Relaxed structures from a DFT study of the etch step *Ga + *OH + HF(g) + HF(g) → *Ga-F + HF(g) + H2O(g) (HF turning OH into H2O, with a second HF as the proton's relay, with its F going to Ga) on amorphous InGaZnO4 with 6.9 OH per nm²

They can include metastable forms and reference structures, such as a clean host or a free molecule. Learned potentials proposed many of the starting structures, and made any amorphous part.

A slab (F2Ga12H16In12O55Zn12), relaxed in r2SCAN+rVV10 with the first 49 atoms held:
109
Lattice="10.829 0 0 0.3179 10.7511 0 0 0 27.5" pbc="T T F"
H 6.159 1.301 6.038
H 9.985 6.903 6
O 6.706 1.677 6.732
H 1.831 8.44 6.737
O 10.09 6.826 6.95
O 8.868 9.608 7.05
H 6.772 5.285 7.134
O 2.513 8.651 7.381
H 3.297 10.146 7.561
Zn 3.717 7.121 7.902
Zn 6.086 3.032 8.03
O 6.423 4.947 7.963
O 2.601 5.678 8.016
In 7.698 0.346 8.124
Zn 0.766 6.134 8.088
Ga 9.493 8.29 8.071
O 3.888 10.652 8.162
O 5.386 7.717 8.442
O 4.489 2.702 9.114
O 0.259 7.92 9.051
O 1.716 3.176 9.243
Zn 1.709 9.127 9.236
Ga 4.83 9.322 9.173
O 7.258 2.042 9.269
In 2.622 1.39 9.402
H 9.552 5.044 9.396
O 10.501 5.272 9.447
O 6.345 10.305 9.376
O 8.415 7.617 9.45
In 3.377 4.463 9.578
In 6.727 6.307 9.645
O 9.246 10.389 9.787
O 0.994 0.127 9.881
O 3.435 8.629 10.243
In 5.629 1.426 10.6
O 8.09 4.944 10.619
O 4.987 5.459 10.582
Ga 10.218 0.599 10.681
O 9.913 2.411 10.734
Zn 8.079 2.971 10.749
In 10.23 7.105 10.838
In 7.68 9.351 10.783
In 0.573 3.853 10.89
O 3.678 0.929 11.12
O 2.184 5.177 11.183
Zn 4.381 7.154 11.381
O 6.287 7.765 11.385
O 6.467 2.804 11.964
Zn 2.419 8.977 11.968
O 0.566 8.507 11.876
O 6.587 0.075 11.974
O 1.54 2.359 12.112
O 10.396 5.542 12.213
Zn 5.67 4.572 12.294
Ga 8.676 4.976 12.434
O 8.768 8.325 12.433
O 9.958 0.352 12.52
Ga 2.895 1.19 12.863
O 3.295 7.311 12.902
Ga 7.125 7.541 13.081
Ga 10.278 9.346 13.068
O 8.908 3.311 13.213
O 7.186 5.716 13.222
In 2.304 5.414 13.282
O 3.059 10.1 13.327
In 10.76 2.187 13.453
In 6.536 1.264 13.596
O 4.258 4.594 13.655
O 4.452 1.642 13.873
Zn 4.1 8.596 14.147
O 6.007 8.477 14.197
O 1.642 1.336 14.444
O 0.925 4.04 14.518
Ga 4.719 3.229 14.772
O 10.825 9.629 14.805
O 1.372 6.532 14.877
O 6.594 2.933 15.013
Ga 8.395 3.331 15.016
O 7.434 0.041 15.069
Zn 1.911 10.293 15.174
H 1.91 7.232 15.309
O 9.734 2.092 15.433
O 8.407 7.893 15.383
Ga 7.076 9.169 15.532
Zn 9.244 0.299 15.743
O 9.095 4.883 15.655
O 2.901 8.659 15.722
Ga 0.235 5.299 15.797
In 1.545 2.544 16.101
Zn 10.37 8.41 16.198
O 3.619 3.163 16.263
Ga 8.552 6.419 16.476
H 3.319 8.684 16.589
H 3.644 3.965 16.827
O 10.347 6.689 16.931
O 1.441 0.635 16.982
O 6.226 8.942 17.139
O 0.85 4.176 17.241
O 9.982 9.999 17.331
H 0.688 0.395 17.538
H 6.748 7.405 17.65
O 7.186 6.514 17.698
H 6.141 9.728 17.684
H 1.509 4.606 17.806
F 3.456 5.276 17.839
H 6.432 5.697 18.053
H 9.366 9.918 18.062
H 4.428 5.165 18.156
F 5.666 4.906 18.417

A slab (F2Ga12H16In12O55Zn12), relaxed in r2SCAN+rVV10 with the first 49 atoms held:
109
Lattice="10.829 0 0 0.3179 10.7511 0 0 0 27.5" pbc="T T F"
H 6.159 1.301 6.038
H 9.985 6.903 6
O 6.706 1.677 6.732
H 1.831 8.44 6.737
O 10.09 6.826 6.95
O 8.868 9.608 7.05
H 6.772 5.285 7.134
O 2.513 8.651 7.381
H 3.297 10.146 7.561
Zn 3.717 7.121 7.902
Zn 6.086 3.032 8.03
O 6.423 4.947 7.963
O 2.601 5.678 8.016
In 7.698 0.346 8.124
Zn 0.766 6.134 8.088
Ga 9.493 8.29 8.071
O 3.888 10.652 8.162
O 5.386 7.717 8.442
O 4.489 2.702 9.114
O 0.259 7.92 9.051
O 1.716 3.176 9.243
Zn 1.709 9.127 9.236
Ga 4.83 9.322 9.173
O 7.258 2.042 9.269
In 2.622 1.39 9.402
H 9.552 5.044 9.396
O 10.501 5.272 9.447
O 6.345 10.305 9.376
O 8.415 7.617 9.45
In 3.377 4.463 9.578
In 6.727 6.307 9.645
O 9.246 10.389 9.787
O 0.994 0.127 9.881
O 3.435 8.629 10.243
In 5.629 1.426 10.6
O 8.09 4.944 10.619
O 4.987 5.459 10.582
Ga 10.218 0.599 10.681
O 9.913 2.411 10.734
Zn 8.079 2.971 10.749
In 10.23 7.105 10.838
In 7.68 9.351 10.783
In 0.573 3.853 10.89
O 3.678 0.929 11.12
O 2.184 5.177 11.183
Zn 4.381 7.154 11.381
O 6.287 7.765 11.385
O 6.467 2.804 11.964
Zn 2.419 8.977 11.968
O 0.566 8.507 11.876
O 6.586 0.075 11.974
O 1.539 2.358 12.113
O 10.397 5.542 12.213
Zn 5.669 4.572 12.294
Ga 8.677 4.976 12.434
O 8.768 8.325 12.433
O 9.958 0.352 12.52
Ga 2.895 1.19 12.863
O 3.294 7.31 12.901
Ga 7.126 7.541 13.081
Ga 10.278 9.346 13.069
O 8.909 3.312 13.213
O 7.186 5.715 13.222
In 2.302 5.415 13.282
O 3.058 10.1 13.328
In 10.76 2.186 13.456
In 6.537 1.264 13.595
O 4.258 4.595 13.655
O 4.453 1.643 13.873
Zn 4.098 8.595 14.147
O 6.005 8.477 14.196
O 1.643 1.336 14.446
O 0.926 4.04 14.518
Ga 4.721 3.231 14.771
O 10.825 9.63 14.806
O 1.37 6.532 14.876
O 6.594 2.934 15.012
Ga 8.395 3.33 15.015
O 7.433 0.041 15.069
Zn 1.911 10.293 15.177
H 1.909 7.231 15.31
O 9.731 2.09 15.432
O 8.404 7.892 15.383
Ga 7.073 9.17 15.53
Zn 9.243 0.299 15.748
O 9.095 4.881 15.661
O 2.9 8.659 15.722
Ga 0.237 5.298 15.799
In 1.554 2.548 16.101
Zn 10.371 8.41 16.198
O 3.628 3.162 16.268
Ga 8.553 6.42 16.474
H 3.317 8.676 16.59
H 3.643 3.976 16.816
O 10.345 6.69 16.931
O 1.45 0.64 16.984
O 6.225 8.944 17.138
O 0.862 4.181 17.242
O 9.976 9.995 17.332
H 0.708 0.406 17.556
O 7.187 6.526 17.701
H 6.751 7.419 17.65
H 6.117 9.735 17.672
H 1.534 4.616 17.788
F 3.432 5.314 17.79
H 6.428 5.726 18.024
H 4.411 5.197 18.111
H 9.359 9.912 18.062
F 5.63 4.927 18.369

A slab (F2Ga12H16In12O55Zn12), relaxed in r2SCAN+rVV10 with the first 49 atoms held:
109
Lattice="10.829 0 0 0.3179 10.7511 0 0 0 27.5" pbc="T T F"
H 6.159 1.301 6.038
H 9.985 6.903 6
O 6.706 1.677 6.732
H 1.831 8.44 6.737
O 10.09 6.826 6.95
O 8.868 9.608 7.05
H 6.772 5.285 7.134
O 2.513 8.651 7.381
H 3.297 10.146 7.561
Zn 3.717 7.121 7.902
Zn 6.086 3.032 8.03
O 6.423 4.947 7.963
O 2.601 5.678 8.016
In 7.698 0.346 8.124
Zn 0.766 6.134 8.088
Ga 9.493 8.29 8.071
O 3.888 10.652 8.162
O 5.386 7.717 8.442
O 4.489 2.702 9.114
O 0.259 7.92 9.051
O 1.716 3.176 9.243
Zn 1.709 9.127 9.236
Ga 4.83 9.322 9.173
O 7.258 2.042 9.269
In 2.622 1.39 9.402
H 9.552 5.044 9.396
O 10.501 5.272 9.447
O 6.345 10.305 9.376
O 8.415 7.617 9.45
In 3.377 4.463 9.578
In 6.727 6.307 9.645
O 9.246 10.389 9.787
O 0.994 0.127 9.881
O 3.435 8.629 10.243
In 5.629 1.426 10.6
O 8.09 4.944 10.619
O 4.987 5.459 10.582
Ga 10.218 0.599 10.681
O 9.913 2.411 10.734
Zn 8.079 2.971 10.749
In 10.23 7.105 10.838
In 7.68 9.351 10.783
In 0.573 3.853 10.89
O 3.678 0.929 11.12
O 2.184 5.177 11.183
Zn 4.381 7.154 11.381
O 6.287 7.765 11.385
O 6.467 2.804 11.964
Zn 2.419 8.977 11.968
O 0.574 8.489 11.891
O 6.602 0.079 11.985
O 1.531 2.351 12.107
O 10.381 5.512 12.207
Zn 5.678 4.575 12.299
O 8.778 8.325 12.432
O 9.965 0.339 12.523
Ga 8.676 4.915 12.49
Ga 2.904 1.203 12.861
O 3.316 7.322 12.911
Ga 7.135 7.535 13.056
Ga 10.291 9.337 13.082
O 7.178 5.717 13.218
O 8.876 3.244 13.292
In 2.331 5.425 13.271
O 3.057 10.107 13.323
In 10.748 2.19 13.444
In 6.596 1.322 13.575
O 4.263 4.598 13.659
O 4.469 1.638 13.848
Zn 4.125 8.628 14.128
O 6.034 8.484 14.189
O 1.649 1.352 14.441
O 1.037 4.079 14.512
Ga 4.726 3.22 14.76
O 1.332 6.633 14.81
O 10.844 9.645 14.822
O 6.59 2.974 14.939
O 7.455 0.107 15.115
Ga 8.418 3.337 15.205
Zn 1.937 10.313 15.162
O 9.188 5.038 15.311
H 1.901 7.289 15.269
O 8.459 7.989 15.377
O 9.847 2.123 15.484
Ga 7.096 9.224 15.49
Zn 9.29 0.333 15.749
Ga 0.264 5.354 15.702
O 2.94 8.689 15.727
In 1.498 2.555 16.097
Zn 10.401 8.435 16.238
O 3.611 3.125 16.256
Ga 8.594 6.431 16.311
H 3.378 8.761 16.58
O 10.327 6.685 16.941
O 1.481 0.656 17.013
H 3.99 3.559 17.03
O 6.198 8.839 17.072
F 7.977 3.488 17.152
O 0.88 4.257 17.18
H 6.822 3.827 17.356
H 6.643 7.401 17.422
O 10.041 10.038 17.356
H 0.698 0.394 17.518
F 5.875 4.31 17.542
H 6.505 5.706 17.548
O 7.123 6.495 17.491
H 6.18 9.528 17.74
H 0.275 4.245 17.928
H 9.44 9.98 18.101

A slab (FGa12H13In12O54Zn12), relaxed in r2SCAN+rVV10 with the first 49 atoms held:
104
Lattice="10.829 0 0 0.3179 10.7511 0 0 0 27.5" pbc="T T F"
H 6.159 1.301 6.038
H 9.985 6.903 6
O 6.706 1.677 6.732
H 1.831 8.44 6.737
O 10.09 6.826 6.95
O 8.868 9.608 7.05
H 6.772 5.285 7.134
O 2.513 8.651 7.381
H 3.297 10.146 7.561
Zn 3.717 7.121 7.902
Zn 6.086 3.032 8.03
O 6.423 4.947 7.963
O 2.601 5.678 8.016
In 7.698 0.346 8.124
Zn 0.766 6.134 8.088
Ga 9.493 8.29 8.071
O 3.888 10.652 8.162
O 5.386 7.717 8.442
O 4.489 2.702 9.114
O 0.259 7.92 9.051
O 1.716 3.176 9.243
Zn 1.709 9.127 9.236
Ga 4.83 9.322 9.173
O 7.258 2.042 9.269
In 2.622 1.39 9.402
H 9.552 5.044 9.396
O 10.501 5.272 9.447
O 6.345 10.305 9.376
O 8.415 7.617 9.45
In 3.377 4.463 9.578
In 6.727 6.307 9.645
O 9.246 10.389 9.787
O 0.994 0.127 9.881
O 3.435 8.629 10.243
In 5.629 1.426 10.6
O 8.09 4.944 10.619
O 4.987 5.459 10.582
Ga 10.218 0.599 10.681
O 9.913 2.411 10.734
Zn 8.079 2.971 10.749
In 10.23 7.105 10.838
In 7.68 9.351 10.783
In 0.573 3.853 10.89
O 3.678 0.929 11.12
O 2.184 5.177 11.183
Zn 4.381 7.154 11.381
O 6.287 7.765 11.385
O 6.467 2.804 11.964
Zn 2.419 8.977 11.968
O 0.556 8.509 11.887
O 6.583 0.076 11.969
O 1.539 2.358 12.116
O 10.401 5.539 12.209
Zn 5.675 4.575 12.289
Ga 8.682 4.979 12.436
O 9.964 0.341 12.525
O 8.757 8.316 12.479
Ga 2.895 1.188 12.866
O 3.304 7.322 12.903
Ga 7.094 7.538 13.067
Ga 10.276 9.338 13.101
O 8.907 3.298 13.192
O 7.185 5.714 13.213
In 2.314 5.433 13.277
O 3.052 10.107 13.321
In 10.753 2.177 13.443
In 6.549 1.265 13.596
O 4.268 4.612 13.66
O 4.454 1.653 13.878
O 6.01 8.437 14.209
Zn 4.098 8.616 14.167
O 1.623 1.326 14.451
O 0.979 4.07 14.518
Ga 4.739 3.243 14.76
O 1.339 6.602 14.822
O 10.779 9.601 14.856
O 7.448 0.015 15.026
O 6.609 2.95 15.015
Ga 8.409 3.38 15.001
Zn 1.884 10.287 15.2
H 1.864 7.288 15.289
O 9.737 2.13 15.444
O 9.13 4.989 15.485
Ga 6.907 9.242 15.619
Zn 9.221 0.322 15.731
Ga 0.225 5.372 15.731
O 2.907 8.693 15.742
O 8.243 8.005 15.868
In 1.504 2.565 16.086
O 3.629 3.172 16.27
Zn 10.229 8.469 16.345
H 3.463 8.845 16.52
Ga 8.521 6.351 16.593
O 5.603 9.513 16.849
H 3.714 3.922 16.869
O 1.427 0.689 17.013
O 10.334 6.682 16.963
H 5.555 10.43 17.133
O 0.968 4.291 17.166
O 10.003 10.134 17.395
H 0.654 0.446 17.543
F 7.317 5.71 17.695
H 0.522 4.36 18.015
H 9.348 10.088 18.096
